Relaxed surfaces of Cu2CdSnSe3Te (Cm)

Miller indices refer to the conventional cell with roughly a = 8.4 Å, b = 8.4 Å, c = 7.3 Å, beta = 125.8°. A slab's termination, or an adsorbate's site, needn't be the most stable one. Unless it was free, the lattice is the bulk crystal's, which may come from another functional.

A (001) slab (3 Cd, 6 Cu, 9 Se, 3 Sn and 3 Te atoms), relaxed in r2SCAN with the first 14 atoms held:
24
Lattice="5.9532 0 0 -0.0158 5.9531 0 0 0 31.9266" pbc="T T F"
Se 5.927 0.026 11.673
Te 2.975 2.97 11.733
Cu 1.375 1.445 13.039
Cu 4.496 4.574 13.039
Se 0.003 3.051 14.257
Se 2.887 5.942 14.257
Cd 4.367 1.582 15.83
Sn 1.491 4.45 15.869
Se 2.905 3.04 17.521
Te 5.923 0.03 17.582
Cu 1.49 1.635 18.888
Cu 4.306 4.458 18.888
Se 2.95 0.111 20.106
Se 5.834 3.003 20.106
Se 2.996 0.115 8.385
Se 0.069 2.764 8.388
Cu 4.498 4.412 8.365
Cd 1.417 4.514 9.944
Sn 4.509 1.437 10.021
Sn 4.44 1.51 21.71
Cd 1.41 4.529 21.715
Se 0.083 0.267 23.307
Te 2.824 2.858 23.538
Cu 4.485 4.598 23.471

A (001) slab (3 Cd, 6 Cu, 9 Se, 3 Sn and 3 Te atoms), relaxed in r2SCAN with the first 8 atoms held:
24
Lattice="5.9532 0 0 -0.0158 5.9531 0 0 0 30.2739" pbc="T T F"
Se 5.927 0.026 13.039
Te 2.975 2.97 13.099
Cu 1.375 1.445 14.405
Cu 4.496 4.574 14.405
Se 0.003 3.051 15.623
Se 2.887 5.942 15.623
Cd 4.367 1.582 17.196
Sn 1.491 4.45 17.235
Te 0.584 5.355 7.293
Se 2.435 3.509 7.432
Cu 1.546 1.517 8.466
Cu 4.424 4.403 8.466
Se 3.095 0.084 9.772
Se 5.861 2.858 9.772
Cd 1.427 4.515 11.28
Sn 4.511 1.438 11.417
Te 5.919 0.034 18.948
Se 2.91 3.035 18.884
Cu 1.547 1.59 20.276
Cu 4.352 4.401 20.276
Se 3.069 0.105 21.496
Se 5.84 2.884 21.496
Cd 0.687 5.252 22.379
Sn 4.714 1.236 23.273

A (10-1) slab (3 Cd, 6 Cu, 9 Se, 3 Sn and 3 Te atoms), relaxed in r2SCAN with the first 8 atoms held:
24
Lattice="7.1788 0 0 0 8.4079 0 0 0 22.2607" pbc="T T F"
Cu 2.446 1.994 10.624
Cu 2.446 6.414 10.624
Cd 5.892 4.204 10.653
Sn 6.013 0 10.755
Se 1.339 0 11.424
Te 1.415 4.204 11.427
Se 4.662 2.042 11.637
Se 4.662 6.366 11.637
Sn 3.446 4.204 6.688
Cd 3.29 0 7.912
Te 6.067 0 7.896
Cu 7.118 2.284 7.873
Cu 7.118 6.124 7.873
Se 5.821 4.204 7.966
Se 2.237 2.307 8.204
Se 2.237 6.101 8.204
Cu 4.874 2.215 14.104
Cu 4.874 6.193 14.104
Cd 1.304 0 14.205
Sn 1.297 4.204 14.219
Se 3.793 4.204 14.923
Se 7.131 2.167 15.012
Se 7.131 6.241 15.012
Te 3.958 0 15.053

A (100) slab (3 Cd, 6 Cu, 9 Se, 3 Sn and 3 Te atoms), relaxed in r2SCAN with the first 8 atoms held:
24
Lattice="7.2403 0 0 0 8.4079 0 0 0 22.1927" pbc="T T F"
Se 6.976 2.162 10.595
Se 6.976 6.246 10.595
Se 3.642 0 10.78
Te 3.663 4.204 10.853
Cd 1.058 0 11.451
Cu 4.751 1.994 11.578
Sn 1 4.204 11.598
Cu 4.751 6.414 11.578
Te 6.171 0 7.288
Se 2.24 2.042 7.286
Se 6.225 4.204 7.277
Se 2.24 6.366 7.286
Cd 3.697 4.204 7.93
Cu 7.21 2.235 8.136
Cu 7.21 6.173 8.136
Sn 3.527 0 8.154
Se 4.5 1.928 14.008
Se 4.5 6.48 14.008
Te 0.916 0 14.34
Cu 2.198 2.14 14.336
Se 1.067 4.204 14.252
Cd 5.657 4.204 14.266
Cu 2.198 6.268 14.336
Sn 5.54 0 15.603
